Relaxed structures from a DFT study of N2H4 adsorbed on Mo(110) precovered with 7.1 NH per nm²

They can include metastable forms and reference structures, such as a clean host or a free molecule. Learned potentials proposed many of the starting structures, and made any amorphous part.

A slab (H12Mo64N10), relaxed in rev-vdW-DF2 with the first 32 atoms held:
86
Lattice="10.9074 0 0 -3.6358 10.2836 0 0 0 25" pbc="T T F"
Mo 0 0 6
Mo 2.727 0 6
Mo 5.454 0 6
Mo 8.181 0 6
Mo -0.909 2.571 6
Mo 1.818 2.571 6
Mo 4.545 2.571 6
Mo 7.272 2.571 6
Mo -1.818 5.142 6
Mo 0.909 5.142 6
Mo 3.636 5.142 6
Mo 6.363 5.142 6
Mo -2.727 7.713 6
Mo 0 7.713 6
Mo 2.727 7.713 6
Mo 5.454 7.713 6
Mo 0.909 1.285 8.226
Mo 3.636 1.285 8.226
Mo 6.363 1.285 8.226
Mo 9.089 1.285 8.226
Mo 0 3.856 8.226
Mo 2.727 3.856 8.226
Mo 5.454 3.856 8.226
Mo 8.181 3.856 8.226
Mo -0.909 6.427 8.226
Mo 1.818 6.427 8.226
Mo 4.545 6.427 8.226
Mo 7.272 6.427 8.226
Mo -1.818 8.998 8.226
Mo 0.909 8.998 8.226
Mo 3.636 8.998 8.226
Mo 6.363 8.998 8.226
Mo 5.481 -0.001 10.389
Mo 7.227 2.551 10.421
Mo 9.073 5.135 10.414
Mo 0.034 7.734 10.403
Mo 2.696 7.729 10.394
Mo 2.718 0.013 10.478
Mo 10.885 0.001 10.521
Mo -0.911 2.574 10.466
Mo 1.787 2.602 10.508
Mo 4.543 2.574 10.464
Mo 0.904 5.165 10.504
Mo 3.63 5.154 10.499
Mo 6.348 5.169 10.467
Mo -2.71 7.721 10.461
Mo 5.443 7.708 10.473
Mo 4.536 10.267 10.467
Mo 3.711 1.186 12.587
Mo 6.304 1.318 12.627
Mo 8.104 3.856 12.559
Mo -1.05 6.436 12.611
Mo 4.402 6.519 12.594
Mo 0.958 8.99 12.611
Mo 9.058 1.445 12.718
Mo 2.669 3.751 12.715
Mo 1.727 6.377 12.74
Mo 7.199 6.431 12.715
Mo -1.734 8.936 12.654
Mo 3.647 9.02 12.654
Mo 6.462 9.054 12.706
Mo 0.939 1.274 12.8
Mo -0.158 3.883 12.813
Mo 5.441 3.891 12.809
N 9.13 5.001 13.943
N 0.134 7.593 13.891
N 4.981 10.004 13.912
N 2.524 2.106 14.005
N 1.401 4.758 13.988
N 5.699 5.657 13.951
N -2.991 9.826 13.992
N -0.411 2.213 14.053
N 6.233 1.773 14.887
H 4.411 2.622 14.908
N 5.392 2.955 14.909
H 0.097 7.585 14.916
H 5.026 10.006 14.938
H 2.334 2.095 15.015
H 1.342 4.74 15.013
H 9.119 5.033 14.97
H 5.708 5.705 14.977
H -3.039 9.835 15.018
H 7.202 2.073 15.068
H -0.44 2.189 15.081
H 5.926 1.065 15.569
H 5.566 3.533 15.749

A slab (H12Mo64N10), relaxed in rev-vdW-DF2 with the first 32 atoms held:
86
Lattice="10.9074 0 0 -3.6358 10.2836 0 0 0 25" pbc="T T F"
Mo 0 0 6
Mo 2.727 0 6
Mo 5.454 0 6
Mo 8.181 0 6
Mo -0.909 2.571 6
Mo 1.818 2.571 6
Mo 4.545 2.571 6
Mo 7.272 2.571 6
Mo -1.818 5.142 6
Mo 0.909 5.142 6
Mo 3.636 5.142 6
Mo 6.363 5.142 6
Mo -2.727 7.713 6
Mo 0 7.713 6
Mo 2.727 7.713 6
Mo 5.454 7.713 6
Mo 0.909 1.285 8.226
Mo 3.636 1.285 8.226
Mo 6.363 1.285 8.226
Mo 9.089 1.285 8.226
Mo 0 3.856 8.226
Mo 2.727 3.856 8.226
Mo 5.454 3.856 8.226
Mo 8.181 3.856 8.226
Mo -0.909 6.427 8.226
Mo 1.818 6.427 8.226
Mo 4.545 6.427 8.226
Mo 7.272 6.427 8.226
Mo -1.818 8.998 8.226
Mo 0.909 8.998 8.226
Mo 3.636 8.998 8.226
Mo 6.363 8.998 8.226
Mo 4.51 2.562 10.431
Mo 6.362 5.142 10.389
Mo -2.702 7.731 10.409
Mo -0.013 7.718 10.417
Mo 2.694 7.731 10.438
Mo -0.899 10.269 10.364
Mo 8.151 0.02 10.523
Mo 10.894 0.004 10.483
Mo 1.81 2.574 10.477
Mo 7.252 2.576 10.499
Mo 9.972 2.599 10.503
Mo -1.822 5.171 10.501
Mo 0.898 5.157 10.483
Mo 3.608 5.151 10.477
Mo 5.438 7.724 10.473
Mo 1.809 10.269 10.49
Mo 0.984 1.209 12.618
Mo 3.543 1.293 12.609
Mo 5.376 4.039 12.645
Mo 7.089 6.4 12.625
Mo 1.74 6.479 12.612
Mo 4.45 6.536 12.58
Mo -1.727 9.033 12.62
Mo -0.059 3.729 12.676
Mo -1.031 6.39 12.715
Mo 6.477 8.938 12.672
Mo 0.927 9.061 12.67
Mo 3.729 9.075 12.741
Mo 9.096 1.272 12.809
Mo 6.273 1.48 12.788
Mo 2.786 3.862 12.761
Mo 8.071 3.864 12.804
N -2.671 7.66 13.846
N 4.529 2.588 13.895
N 2.288 9.972 13.948
N -0.23 2.101 13.988
N -1.268 4.781 13.986
N 6.676 4.91 14.015
N 5.201 9.83 14.012
N 7.76 2.215 14.064
H 4.551 2.578 14.923
N 2.119 4.51 14.871
N 1.948 5.962 14.852
H -2.677 7.652 14.872
H -0.305 2.1 15.012
H 1.178 4.104 14.985
H -1.424 4.744 15.003
H 6.636 4.917 15.042
H 5.163 9.856 15.037
H 2.254 10.046 14.971
H 7.734 2.225 15.092
H 2.856 6.392 15.08
H 1.233 6.268 15.529
H 2.707 4.211 15.666

A slab (H12Mo64N10), relaxed in rev-vdW-DF2 with the first 32 atoms held:
86
Lattice="10.9074 0 0 -3.6358 10.2836 0 0 0 25" pbc="T T F"
Mo 0 0 6
Mo 2.727 0 6
Mo 5.454 0 6
Mo 8.181 0 6
Mo -0.909 2.571 6
Mo 1.818 2.571 6
Mo 4.545 2.571 6
Mo 7.272 2.571 6
Mo -1.818 5.142 6
Mo 0.909 5.142 6
Mo 3.636 5.142 6
Mo 6.363 5.142 6
Mo -2.727 7.713 6
Mo 0 7.713 6
Mo 2.727 7.713 6
Mo 5.454 7.713 6
Mo 0.909 1.285 8.226
Mo 3.636 1.285 8.226
Mo 6.363 1.285 8.226
Mo 9.089 1.285 8.226
Mo 0 3.856 8.226
Mo 2.727 3.856 8.226
Mo 5.454 3.856 8.226
Mo 8.181 3.856 8.226
Mo -0.909 6.427 8.226
Mo 1.818 6.427 8.226
Mo 4.545 6.427 8.226
Mo 7.272 6.427 8.226
Mo -1.818 8.998 8.226
Mo 0.909 8.998 8.226
Mo 3.636 8.998 8.226
Mo 6.363 8.998 8.226
Mo -0.001 0.005 10.43
Mo 5.463 0.027 10.431
Mo -0.891 2.573 10.389
Mo 9.053 5.129 10.426
Mo 2.698 7.708 10.421
Mo 4.569 10.277 10.429
Mo 2.706 0.001 10.459
Mo 1.816 2.559 10.483
Mo 4.53 2.575 10.499
Mo 7.264 2.58 10.479
Mo 0.894 5.145 10.496
Mo 3.621 5.148 10.493
Mo 6.326 5.17 10.495
Mo -0.033 7.73 10.463
Mo 5.451 7.737 10.494
Mo 8.153 7.747 10.467
Mo 6.501 1.221 12.639
Mo 0.967 1.371 12.628
Mo 9.22 1.382 12.633
Mo 8.254 3.819 12.614
Mo -1.088 6.45 12.615
Mo 3.433 8.919 12.63
Mo 0.879 9.076 12.631
Mo 3.77 1.34 12.725
Mo -0.087 3.962 12.666
Mo 7.203 6.34 12.725
Mo 4.35 6.424 12.725
Mo 1.657 6.523 12.738
Mo -1.86 9.018 12.71
Mo 6.257 8.983 12.677
Mo 5.485 3.83 12.801
Mo 2.686 3.953 12.773
N 4.598 10.221 13.774
N 5.883 7.379 13.937
N 0.037 7.662 13.864
N 5.249 2.108 13.995
N 2.334 2.179 13.958
N 7.001 4.689 13.987
N 4.13 4.797 14.025
N 1.246 4.895 13.96
H 4.557 10.236 14.8
H -0.072 7.679 14.886
H 5.235 2.11 15.021
H 2.28 2.324 14.973
H 6.997 4.685 15.012
H 1.146 4.976 14.979
H 5.719 7.366 14.952
N -2.203 9.389 14.986
H 4.092 4.832 15.051
H -3.083 9.922 15.059
H -1.431 10.018 15.242
H -2.567 7.458 15.305
N -2.165 8.23 15.859
H -2.772 8.393 16.669

A slab (H12Mo64N10), relaxed in rev-vdW-DF2 with the first 32 atoms held:
86
Lattice="10.9074 0 0 -3.6358 10.2836 0 0 0 25" pbc="T T F"
Mo 0 0 6
Mo 2.727 0 6
Mo 5.454 0 6
Mo 8.181 0 6
Mo -0.909 2.571 6
Mo 1.818 2.571 6
Mo 4.545 2.571 6
Mo 7.272 2.571 6
Mo -1.818 5.142 6
Mo 0.909 5.142 6
Mo 3.636 5.142 6
Mo 6.363 5.142 6
Mo -2.727 7.713 6
Mo 0 7.713 6
Mo 2.727 7.713 6
Mo 5.454 7.713 6
Mo 0.909 1.285 8.226
Mo 3.636 1.285 8.226
Mo 6.363 1.285 8.226
Mo 9.089 1.285 8.226
Mo 0 3.856 8.226
Mo 2.727 3.856 8.226
Mo 5.454 3.856 8.226
Mo 8.181 3.856 8.226
Mo -0.909 6.427 8.226
Mo 1.818 6.427 8.226
Mo 4.545 6.427 8.226
Mo 7.272 6.427 8.226
Mo -1.818 8.998 8.226
Mo 0.909 8.998 8.226
Mo 3.636 8.998 8.226
Mo 6.363 8.998 8.226
Mo 0.024 0.006 10.425
Mo 2.725 0.015 10.448
Mo 1.827 2.585 10.379
Mo 6.328 5.142 10.426
Mo 5.457 7.717 10.41
Mo 4.57 10.27 10.44
Mo 10.001 2.545 10.469
Mo 4.556 2.588 10.46
Mo 7.268 2.562 10.503
Mo -1.81 5.125 10.494
Mo 0.932 5.122 10.459
Mo 3.644 5.134 10.451
Mo -0.001 7.71 10.491
Mo 2.755 7.7 10.489
Mo 8.16 7.714 10.47
Mo 1.817 10.278 10.475
Mo 6.411 1.251 12.622
Mo 0.983 1.361 12.59
Mo 2.725 3.675 12.622
Mo 8.118 3.925 12.594
Mo -0.866 6.429 12.65
Mo 0.868 8.961 12.648
Mo 6.243 8.975 12.649
Mo 3.577 1.21 12.655
Mo 9.191 1.289 12.703
Mo 0.046 3.859 12.72
Mo 5.39 3.935 12.748
Mo 7.391 6.441 12.68
Mo 4.768 6.476 12.66
Mo 3.552 8.99 12.735
Mo 1.907 6.326 12.768
Mo -1.922 9.037 12.78
N 3.58 5.155 13.831
N 0.017 0.042 13.861
N 9.369 2.986 13.951
N 0.387 5.489 13.999
N -2.164 7.319 14.009
N 2.128 8.06 13.973
N 4.95 8.082 14.009
N -0.37 9.918 14
N 6.428 1.907 14.832
H 0.011 0.085 14.888
H 7.423 2.178 14.896
N 5.643 3.129 14.899
H 3.557 5.174 14.86
H 4.657 2.847 15.033
H 9.564 3.066 14.957
H 0.342 5.507 15.026
H -2.132 7.286 15.035
H 2.15 8.04 15
H 4.93 8.068 15.037
H -0.359 9.88 15.026
H 6.189 1.258 15.595
H 5.96 3.744 15.662

A slab (H12Mo64N10), relaxed in rev-vdW-DF2 with the first 32 atoms held:
86
Lattice="10.9074 0 0 -3.6358 10.2836 0 0 0 25" pbc="T T F"
Mo 0 0 6
Mo 2.727 0 6
Mo 5.454 0 6
Mo 8.181 0 6
Mo -0.909 2.571 6
Mo 1.818 2.571 6
Mo 4.545 2.571 6
Mo 7.272 2.571 6
Mo -1.818 5.142 6
Mo 0.909 5.142 6
Mo 3.636 5.142 6
Mo 6.363 5.142 6
Mo -2.727 7.713 6
Mo 0 7.713 6
Mo 2.727 7.713 6
Mo 5.454 7.713 6
Mo 0.909 1.285 8.226
Mo 3.636 1.285 8.226
Mo 6.363 1.285 8.226
Mo 9.089 1.285 8.226
Mo 0 3.856 8.226
Mo 2.727 3.856 8.226
Mo 5.454 3.856 8.226
Mo 8.181 3.856 8.226
Mo -0.909 6.427 8.226
Mo 1.818 6.427 8.226
Mo 4.545 6.427 8.226
Mo 7.272 6.427 8.226
Mo -1.818 8.998 8.226
Mo 0.909 8.998 8.226
Mo 3.636 8.998 8.226
Mo 6.363 8.998 8.226
Mo 5.457 0.001 10.383
Mo 7.289 2.599 10.429
Mo -1.825 5.164 10.412
Mo -2.715 7.712 10.424
Mo -0.008 7.696 10.433
Mo 2.684 7.74 10.421
Mo 8.138 0.01 10.481
Mo 10.885 0.003 10.479
Mo -0.911 2.583 10.48
Mo 1.82 2.566 10.521
Mo 4.549 2.555 10.452
Mo 0.915 5.147 10.498
Mo 3.635 5.16 10.472
Mo 6.355 5.155 10.482
Mo 5.422 7.731 10.486
Mo -0.901 10.265 10.483
Mo 6.367 1.458 12.62
Mo -1.048 6.441 12.641
Mo 4.417 6.518 12.605
Mo 0.863 8.897 12.624
Mo 6.416 8.978 12.583
Mo 3.798 1.185 12.676
Mo 1.025 1.278 12.733
Mo 2.772 3.725 12.721
Mo -0.15 3.894 12.73
Mo 5.371 3.924 12.689
Mo 8.183 3.937 12.653
Mo 1.798 6.343 12.715
Mo 7.224 6.431 12.699
Mo -1.921 9.039 12.734
Mo 3.589 9.101 12.704
Mo 9.113 1.356 12.777
N 1.429 4.707 13.931
N 5.775 5.566 13.928
N 0.354 7.359 13.906
N 5.133 9.864 13.919
N 1.892 10.265 13.851
N 2.496 2.083 13.994
N -0.314 2.182 14.004
N 7.656 2.413 13.952
H 0.232 7.366 14.927
H 5.104 9.894 14.944
H 1.927 10.265 14.879
H 2.388 2.22 15.006
H -0.308 2.293 15.027
H 7.621 2.47 14.977
H 1.307 4.727 14.95
H 5.778 5.504 14.952
N -1.88 9.194 15.052
H -2.721 9.77 15.19
H -2.286 7.259 15.3
H -1.063 9.764 15.298
N -1.88 8.006 15.888
H -2.509 8.155 16.684

A slab (H12Mo64N10), relaxed in rev-vdW-DF2 with the first 32 atoms held:
86
Lattice="10.9074 0 0 -3.6358 10.2836 0 0 0 25" pbc="T T F"
Mo 0 0 6
Mo 2.727 0 6
Mo 5.454 0 6
Mo 8.181 0 6
Mo -0.909 2.571 6
Mo 1.818 2.571 6
Mo 4.545 2.571 6
Mo 7.272 2.571 6
Mo -1.818 5.142 6
Mo 0.909 5.142 6
Mo 3.636 5.142 6
Mo 6.363 5.142 6
Mo -2.727 7.713 6
Mo 0 7.713 6
Mo 2.727 7.713 6
Mo 5.454 7.713 6
Mo 0.909 1.285 8.226
Mo 3.636 1.285 8.226
Mo 6.363 1.285 8.226
Mo 9.089 1.285 8.226
Mo 0 3.856 8.226
Mo 2.727 3.856 8.226
Mo 5.454 3.856 8.226
Mo 8.181 3.856 8.226
Mo -0.909 6.427 8.226
Mo 1.818 6.427 8.226
Mo 4.545 6.427 8.226
Mo 7.272 6.427 8.226
Mo -1.818 8.998 8.226
Mo 0.909 8.998 8.226
Mo 3.636 8.998 8.226
Mo 6.363 8.998 8.226
Mo 5.446 0.028 10.425
Mo 4.559 2.57 10.418
Mo 7.294 2.601 10.438
Mo 9.968 2.597 10.41
Mo 9.097 5.107 10.42
Mo 0.912 5.168 10.437
Mo -0.02 7.701 10.424
Mo 2.699 0.015 10.506
Mo 10.875 0.021 10.494
Mo 1.808 2.587 10.508
Mo 6.377 5.126 10.471
Mo 3.623 5.153 10.479
Mo 2.713 7.725 10.481
Mo 5.427 7.718 10.523
Mo 8.179 7.702 10.452
Mo 4.528 10.267 10.453
Mo 6.224 1.276 12.556
Mo 0.724 1.39 12.624
Mo 2.864 3.847 12.622
Mo 7.426 6.392 12.573
Mo -0.924 6.558 12.612
Mo 0.83 9.022 12.621
Mo 8.88 1.114 12.682
Mo 8.359 3.743 12.722
Mo 5.429 3.851 12.657
Mo 0.102 4.094 12.669
Mo 4.629 6.418 12.742
Mo 6.37 8.889 12.707
Mo -1.9 9.114 12.742
Mo 3.523 1.283 12.777
Mo 1.856 6.501 12.811
Mo 3.487 9.012 12.823
N -0.868 2.534 13.755
N 2.022 0.497 13.996
N 1.578 4.735 13.976
N 6.141 7.199 13.961
N 0.308 7.516 13.968
N 5.059 9.829 14.012
N 1.95 10.175 13.967
N 3.312 7.312 14.059
H -0.83 2.509 14.786
N 6.143 3.67 14.837
N 7.534 4.115 14.848
H 7.523 5.142 14.941
H 2.028 0.437 15.022
H 6.148 2.65 14.994
H 1.595 4.713 15.002
H 6.053 7.362 14.971
H 0.301 7.591 14.991
H 5.039 9.815 15.039
H 1.916 10.109 14.991
H 3.34 7.329 15.086
H 8.053 3.716 15.649
H 5.582 4.135 15.567

A slab (H8Mo64N8), relaxed in rev-vdW-DF2 with the first 32 atoms held:
80
Lattice="10.9074 0 0 -3.6358 10.2836 0 0 0 25" pbc="T T F"
Mo 0 0 6
Mo 2.727 0 6
Mo 5.454 0 6
Mo 8.181 0 6
Mo -0.909 2.571 6
Mo 1.818 2.571 6
Mo 4.545 2.571 6
Mo 7.272 2.571 6
Mo -1.818 5.142 6
Mo 0.909 5.142 6
Mo 3.636 5.142 6
Mo 6.363 5.142 6
Mo -2.727 7.713 6
Mo 0 7.713 6
Mo 2.727 7.713 6
Mo 5.454 7.713 6
Mo 0.909 1.285 8.226
Mo 3.636 1.285 8.226
Mo 6.363 1.285 8.226
Mo 9.089 1.285 8.226
Mo 0 3.856 8.226
Mo 2.727 3.856 8.226
Mo 5.454 3.856 8.226
Mo 8.181 3.856 8.226
Mo -0.909 6.427 8.226
Mo 1.818 6.427 8.226
Mo 4.545 6.427 8.226
Mo 7.272 6.427 8.226
Mo -1.818 8.998 8.226
Mo 0.909 8.998 8.226
Mo 3.636 8.998 8.226
Mo 6.363 8.998 8.226
Mo 5.452 0.034 10.421
Mo 4.573 2.576 10.436
Mo 7.306 2.588 10.416
Mo 9.977 2.593 10.402
Mo 9.093 5.106 10.414
Mo 0.915 5.168 10.437
Mo -0.025 7.698 10.416
Mo 2.7 0.015 10.508
Mo 10.88 0.018 10.497
Mo 1.812 2.588 10.517
Mo 6.37 5.134 10.465
Mo 3.612 5.162 10.486
Mo 2.707 7.728 10.481
Mo 5.426 7.717 10.534
Mo 8.175 7.693 10.46
Mo 4.529 10.267 10.46
Mo 6.244 1.331 12.601
Mo 0.727 1.392 12.63
Mo 5.479 3.827 12.586
Mo 8.33 3.763 12.62
Mo 2.864 3.857 12.619
Mo 7.402 6.329 12.631
Mo -0.937 6.534 12.607
Mo 0.83 9.021 12.608
Mo 8.897 1.112 12.678
Mo 0.107 4.096 12.671
Mo 4.62 6.414 12.745
Mo 6.371 8.885 12.717
Mo -1.887 9.104 12.743
Mo 3.555 1.277 12.772
Mo 1.843 6.51 12.814
Mo 3.475 9.025 12.822
N 9.993 2.574 13.738
N 1.894 10.22 13.94
N 2.034 0.502 13.981
N 1.577 4.744 13.974
N 6.131 7.22 13.95
N 0.248 7.548 13.954
N 5.052 9.834 14.009
N 3.304 7.321 14.052
H 9.986 2.576 14.768
H 2.058 0.447 15.007
H 1.61 4.718 14.999
H 6.061 7.277 14.972
H 0.229 7.609 14.979
H 5.037 9.827 15.036
H 1.869 10.219 14.967
H 3.348 7.332 15.079
